Relaxed surfaces of Al5Mn3N8 (P3m1)

Miller indices refer to the conventional cell with roughly a = 6.3 Å, c = 5.0 Å. A slab's termination, or an adsorbate's site, needn't be the most stable one. Unless it was free, the lattice is the bulk crystal's, which may come from another functional.

A (0001) slab (20 Al, 12 Mn and 32 N atoms), relaxed in r2SCAN with the first 32 atoms held:
64
Lattice="6.2651 0 0 0 10.8917 0 0 0 22.5566" pbc="T T F"
N 0 0.033 9.712
N 3.133 5.479 9.712
N 3.133 0.014 9.773
N 1.571 2.753 9.806
N 4.694 2.753 9.806
N 0 5.46 9.773
N 1.562 8.199 9.806
N 4.704 8.199 9.806
Al 0 1.838 10.33
Al 3.133 1.833 10.296
Al 1.583 4.567 10.33
Al 4.682 4.567 10.33
Al 0 7.279 10.296
Al 3.133 7.284 10.33
Al 1.549 10.013 10.33
Al 4.716 10.013 10.33
N 0 1.79 12.227
N 1.618 4.619 12.231
N 4.647 4.619 12.231
N 3.133 7.236 12.227
N 1.514 10.065 12.231
N 4.751 10.065 12.231
N 3.133 1.795 12.259
N 0 7.241 12.259
Mn 1.585 2.752 12.847
Mn 4.68 2.752 12.847
Mn 1.548 8.198 12.847
Mn 4.718 8.198 12.847
Al 0 0.046 12.907
Mn 3.133 0.011 12.861
Mn 0 5.457 12.861
Al 3.133 5.492 12.907
N 0 1.883 7.406
N 1.499 4.618 7.431
N 4.766 4.618 7.431
N 3.133 7.328 7.406
N 1.634 10.064 7.431
N 4.632 10.064 7.431
N 3.133 1.769 7.461
N 0 7.215 7.461
Al 0 0.048 7.821
Mn 3.133 0.013 7.839
Mn 1.57 2.746 7.821
Mn 4.695 2.746 7.821
Mn 0 5.459 7.839
Al 3.133 5.494 7.821
Mn 1.562 8.192 7.821
Mn 4.703 8.192 7.821
N 0 0.038 14.879
N 3.133 5.483 14.879
Al 0 1.905 15.113
Al 1.522 4.545 15.124
Al 4.743 4.545 15.124
Al 3.133 7.351 15.113
Al 1.611 9.991 15.124
Al 4.654 9.991 15.124
N 3.133 0.048 15.404
Al 3.133 1.847 15.442
N 1.579 2.752 15.406
N 4.686 2.752 15.406
N 0 5.494 15.404
Al 0 7.293 15.442
N 1.554 8.198 15.406
N 4.712 8.198 15.406

A (10-10) slab (20 Al, 12 Mn and 32 N atoms), relaxed in r2SCAN with the first 32 atoms held:
64
Lattice="8.0948 0 0 -1.679 7.8964 0 0 0 23.3411" pbc="T T F"
N 0.397 0.508 9.784
Al 1.614 1.97 9.838
N 3.605 4.456 9.784
Al 4.822 5.918 9.838
Al 4.079 0.021 9.858
N 6.079 2.421 9.88
Al -0.808 3.969 9.858
N 1.192 6.37 9.88
Mn 4.464 2.971 10.745
Mn -0.422 6.92 10.745
Mn 6.904 0.983 10.77
N 3.162 1.394 10.752
N 0.748 3.386 10.764
Mn 2.017 4.931 10.77
N 6.37 5.342 10.752
N 3.956 7.335 10.764
Al 2.842 0.983 12.571
N 7.24 1.525 12.59
Al 0.388 2.965 12.583
N 4.89 3.429 12.598
Al 6.05 4.931 12.571
N 2.353 5.474 12.59
Al 3.596 6.914 12.583
N 0.003 7.377 12.598
Mn 0.03 0.02 13.493
N 4.448 0.481 13.47
Al 5.64 1.951 13.468
N 1.946 2.382 13.475
Mn 3.238 3.968 13.493
N -0.438 4.43 13.47
Al 0.753 5.899 13.468
N 5.154 6.33 13.475
N 7.32 1.459 7.141
N 2.433 5.407 7.141
N 4.829 3.47 7.181
N -0.058 7.419 7.181
Al 2.751 0.872 7.42
Al 0.308 2.84 7.408
Al 5.959 4.82 7.42
Al 3.516 6.788 7.408
Al 0.012 0 7.954
N 4.412 0.421 8.03
Mn 5.725 2.025 8.012
N 2.02 2.466 8.004
Al 3.22 3.948 7.954
N -0.475 4.37 8.03
Mn 0.838 5.973 8.012
N 5.228 6.415 8.004
Al 4.101 0.055 15.29
Al 1.67 2.038 15.318
N 6.077 2.495 15.288
Al -0.786 4.003 15.29
Al 4.878 5.987 15.318
N 1.19 6.443 15.288
N 0.439 0.522 15.455
N 3.647 4.47 15.455
Mn 6.854 0.978 16.136
N 3.288 1.53 16.073
N 0.829 3.515 16.067
Mn 1.967 4.926 16.136
N 6.496 5.478 16.073
N 4.037 7.464 16.067
Mn 4.436 2.931 16.157
Mn -0.451 6.88 16.157

A (01-12) slab (50 Al, 30 Mn and 80 N atoms), relaxed in r2SCAN with the first 58 atoms held:
160
Lattice="12.0012 0 0 -0.051 12.5649 0 0 0 25.767" pbc="T T F"
N 11.749 3.103 10.822
N 11.723 9.385 10.822
N 6.518 4.711 11.249
N 6.492 10.993 11.249
Al 5.494 0 11.338
N 6.505 1.581 11.273
Al 5.468 6.283 11.338
N 6.48 7.864 11.273
Al 5.448 3.143 11.36
Al 5.423 9.425 11.36
Mn 0.304 1.559 11.744
Mn 0.274 4.706 11.721
Mn 0.279 7.841 11.744
Mn 0.249 10.989 11.721
N 2.22 1.647 11.945
N 2.216 4.67 11.945
N 2.194 7.929 11.945
N 2.191 10.953 11.945
N 9.013 0.017 12.34
N 8.988 6.299 12.34
N 8.966 3.158 12.428
N 8.94 9.44 12.428
Al 7.93 1.577 12.518
Al 7.928 4.732 12.523
Al 7.905 7.859 12.518
Al 7.902 11.014 12.523
Mn 2.782 0.015 12.886
Al 2.722 3.161 12.929
Mn 2.756 6.297 12.886
Al 2.696 9.443 12.929
N 4.591 3.167 13.058
N 4.653 6.246 13.124
N 4.566 9.449 13.058
N 4.628 12.529 13.124
N 11.449 1.572 13.551
Al 10.4 3.144 13.64
N 11.411 4.725 13.575
N 11.424 7.855 13.551
Al 10.374 9.427 13.64
N 11.386 11.007 13.575
Al 10.38 0.004 13.662
Al 10.354 6.287 13.662
Mn 5.206 1.568 14.023
Mn 5.21 4.703 14.046
Mn 5.18 7.85 14.023
Mn 5.185 10.985 14.046
N 7.148 1.532 14.247
N 7.126 4.791 14.247
N 7.122 7.814 14.247
N 7.1 11.073 14.247
N 1.918 3.161 14.642
N 1.893 9.443 14.642
N 1.896 0.019 14.73
N 1.87 6.302 14.73
Al 0.858 1.593 14.825
Al 0.835 4.721 14.82
Al 0.833 7.876 14.825
Al 0.809 11.003 14.82
N 4.196 1.379 7.74
N 4.13 4.923 7.714
N 4.171 7.661 7.74
N 4.105 11.206 7.714
Mn 2.74 0.021 7.833
Mn 2.714 6.303 7.833
N 11.126 3.15 7.862
N 11.054 6.281 7.859
N 11.1 9.432 7.862
N 11.028 12.563 7.86
Al 10.327 1.579 8.166
Al 10.298 4.704 8.167
Al 10.302 7.862 8.166
Al 10.272 10.987 8.167
Al 4.695 3.165 8.331
Al 4.67 9.448 8.331
Mn 5.018 6.265 8.425
Mn 4.992 12.548 8.426
N 6.55 3.263 8.648
N 6.786 6.222 8.633
N 6.525 9.545 8.647
N 6.76 12.504 8.634
Al 0.728 3.141 8.777
Al 0.702 9.423 8.777
N 1.607 1.461 8.914
N 1.584 4.828 8.931
N 1.582 7.744 8.914
N 1.558 11.11 8.931
Al 0.439 0.001 9.124
Al 0.413 6.284 9.124
Mn 7.286 1.629 9.383
Mn 7.27 4.682 9.432
Mn 7.261 7.911 9.383
Mn 7.245 10.964 9.433
N 9.234 1.543 9.644
N 9.167 4.747 9.646
N 9.208 7.825 9.644
N 9.142 11.029 9.646
N 4.079 0.005 10.129
N 4.018 3.154 10.099
N 4.054 6.287 10.129
N 3.993 9.437 10.099
Al 2.998 1.597 10.212
Al 2.979 4.7 10.214
Al 2.973 7.879 10.212
Al 2.954 10.982 10.214
Al 9.748 0.013 10.606
Mn 9.865 3.148 10.607
Al 9.722 6.295 10.606
Mn 9.839 9.43 10.607
N 11.605 0.005 10.814
N 11.58 6.288 10.814
Mn 7.758 3.161 15.127
Mn 7.733 9.443 15.127
Al 7.705 0.031 15.159
Al 7.679 6.314 15.159
N 9.553 0.029 15.424
N 9.527 6.311 15.424
N 9.672 3.125 15.457
N 9.646 9.407 15.457
N 4.348 1.59 15.82
N 4.322 7.872 15.82
N 4.31 4.733 15.908
N 4.285 11.016 15.908
Al 3.305 0.002 15.991
Al 3.309 3.172 15.976
Al 3.28 6.285 15.991
Al 3.284 9.455 15.976
Mn 10.157 1.572 16.49
Mn 10.149 4.698 16.459
Mn 10.131 7.854 16.49
Mn 10.123 10.98 16.459
N 0.066 1.636 16.561
N 0.088 4.641 16.573
N 0.041 7.918 16.561
N 0.063 10.923 16.573
Al 5.854 4.712 16.823
Al 5.829 10.994 16.824
N 6.79 0.019 16.942
N 6.764 6.301 16.942
Al 5.757 1.571 16.998
Al 5.731 7.853 16.999
Al 0.808 3.135 17.234
N 6.664 3.143 17.209
Al 0.782 9.418 17.234
N 6.639 9.425 17.21
Mn 0.738 6.278 17.41
Mn 0.713 12.56 17.41
N 2.533 3.091 17.696
N 2.507 9.373 17.696
N 2.625 0.111 17.78
N 2.6 6.393 17.78
Al 8.323 6.276 17.983
Al 8.298 12.559 17.983
N 9.118 1.576 18.147
Al 8.296 3.146 18.072
N 9.093 7.858 18.147
Al 8.271 9.429 18.072
N 9.109 4.711 18.164
N 9.084 10.993 18.163
Mn 3.24 1.608 18.42
Mn 3.215 7.89 18.42
